Relaxed crystal structures

CsMn4AsTe3 (Amm2), relaxed in r2SCAN+rVV10:
{"group": "Amm2", "cell": {"a": 6.056, "b": 6.159, "c": 15.902}, "sites": [["Cs", "2b", 0.5, 0, 0.241], ["Mn", "8f", 0.2395, 0.2397, 0.0013], ["As", "2a", 0, 0, 0.0903], ["Te", "2b", 0.5, 0, 0.5999], ["Te", "2b", 0.5, 0, 0.8955], ["Te", "2a", 0, 0, 0.3959]]}

CsBiMn4Te3 (Amm2), relaxed in r2SCAN+rVV10:
{"group": "Amm2", "cell": {"a": 6.227, "b": 6.161, "c": 16.243}, "sites": [["Cs", "2b", 0.5, 0, 0.252], ["Mn", "8f", 0.2416, 0.2432, 0.0019], ["Bi", "2a", 0, 0, 0.1125], ["Te", "2b", 0.5, 0, 0.5976], ["Te", "2b", 0.5, 0, 0.9001], ["Te", "2a", 0, 0, 0.3993]]}

CsBiMn4Te3 (Amm2), relaxed in HSE06:
{"group": "Amm2", "cell": {"a": 6.403, "b": 6.38, "c": 16.842}, "sites": [["Cs", "2b", 0.5, 0, 0.252], ["Mn", "8f", 0.2402, 0.2427, 0.0044], ["Bi", "2a", 0, 0, 0.111], ["Te", "2b", 0.5, 0, 0.5946], ["Te", "2b", 0.5, 0, 0.9064], ["Te", "2a", 0, 0, 0.4051]]}

KMn4As3 (P4/mmm), relaxed in r2SCAN+rVV10:
{"group": "P4/mmm", "cell": {"a": 4.365, "c": 10.077}, "sites": [["K", "1a", 0, 0, 0], ["As", "1b", 0, 0, 0.5], ["As", "2h", 0.5, 0.5, 0.1989], ["Mn", "4i", 0, 0.5, 0.3349]]}

KFeTe2 (I-42d), relaxed in r2SCAN+rVV10:
{"group": "I-42d", "cell": {"a": 7.82, "c": 8.923}, "sites": [["Fe", "4a", 0, 0, 0], ["K", "4b", 0, 0, 0.5], ["Te", "8d", 0.1565, 0.25, 0.125]]}

Zn6Mn2As2Te5 (I-4m2), relaxed in r2SCAN+rVV10:
{"group": "I-4m2", "cell": {"a": 4.232, "c": 42.361}, "sites": [["Te", "2a", 0, 0, 0], ["Zn", "4f", 0, 0.5, 0.9635], ["Te", "4e", 0, 0, 0.427], ["Zn", "4f", 0, 0.5, 0.1095], ["Te", "4e", 0, 0, 0.146], ["Zn", "4f", 0, 0.5, 0.8178], ["As", "4e", 0, 0, 0.284], ["Mn", "2c", 0, 0.5, 0.25], ["Mn", "2d", 0, 0.5, 0.75]]}

Zn9Be2Mn2As2Te10 (P-4m2), relaxed in r2SCAN+rVV10:
{"group": "P-4m2", "cell": {"a": 4.206, "c": 36.017}, "sites": [["Zn", "1a", 0, 0, 0], ["Te", "2g", 0, 0.5, 0.0432], ["Zn", "2f", 0.5, 0.5, 0.0864], ["Te", "2g", 0, 0.5, 0.8701], ["Be", "2e", 0, 0, 0.1669], ["Te", "2g", 0, 0.5, 0.2039], ["Zn", "2f", 0.5, 0.5, 0.2474], ["Te", "2g", 0, 0.5, 0.7094], ["Zn", "2e", 0, 0, 0.3338], ["Te", "2g", 0, 0.5, 0.377], ["Zn", "2f", 0.5, 0.5, 0.4199], ["As", "2g", 0, 0.5, 0.5402], ["Mn", "1c", 0.5, 0.5, 0.5], ["Mn", "1d", 0, 0, 0.5]]}

Zn9Be2Mn2As2Te10 (P42/nmc), relaxed in r2SCAN+rVV10:
{"group": "P4_2/nmc", "origin": 1, "cell": {"a": 4.21, "c": 71.915}, "sites": [["Zn", "2a", 0, 0, 0], ["Te", "4d", 0, 0.5, 0.0216], ["Zn", "4c", 0, 0, 0.4568], ["Te", "4d", 0, 0.5, 0.935], ["Be", "4c", 0, 0, 0.0835], ["Te", "4d", 0, 0.5, 0.102], ["Zn", "4c", 0, 0, 0.3762], ["Te", "4d", 0, 0.5, 0.8546], ["Zn", "4c", 0, 0, 0.167], ["Te", "4d", 0, 0.5, 0.1886], ["Zn", "4c", 0, 0, 0.2899], ["As", "4d", 0, 0.5, 0.7702], ["Mn", "4c", 0, 0, 0.249]]}

Zn9Be2Mn2As2Te10 (P3m1), relaxed in r2SCAN+rVV10:
{"group": "P3m1", "cell": {"a": 4.222, "c": 41.429}, "sites": [["As", "1a", 0, 0, 0], ["Mn", "1b", "1/3", "2/3", 0.0234], ["Mn", "1a", 0, 0, 0.0641], ["As", "1b", "1/3", "2/3", 0.0814], ["Zn", "1b", "1/3", "2/3", 0.1405], ["Te", "1c", "2/3", "1/3", 0.163], ["Zn", "1c", "2/3", "1/3", 0.2262], ["Te", "1a", 0, 0, 0.2487], ["Zn", "1a", 0, 0, 0.3118], ["Te", "1b", "1/3", "2/3", 0.3344], ["Be", "1b", "1/3", "2/3", 0.3931], ["Te", "1c", "2/3", "1/3", 0.4107], ["Zn", "1c", "2/3", "1/3", 0.4741], ["Te", "1a", 0, 0, 0.4967], ["Zn", "1a", 0, 0, 0.5599], ["Te", "1b", "1/3", "2/3", 0.5824], ["Zn", "1b", "1/3", "2/3", 0.6455], ["Te", "1c", "2/3", "1/3", 0.668], ["Be", "1c", "2/3", "1/3", 0.7268], ["Te", "1a", 0, 0, 0.7444], ["Zn", "1a", 0, 0, 0.8078], ["Te", "1b", "1/3", "2/3", 0.8304], ["Zn", "1b", "1/3", "2/3", 0.8936], ["Te", "1c", "2/3", "1/3", 0.916], ["Zn", "1c", "2/3", "1/3", 0.9789]]}
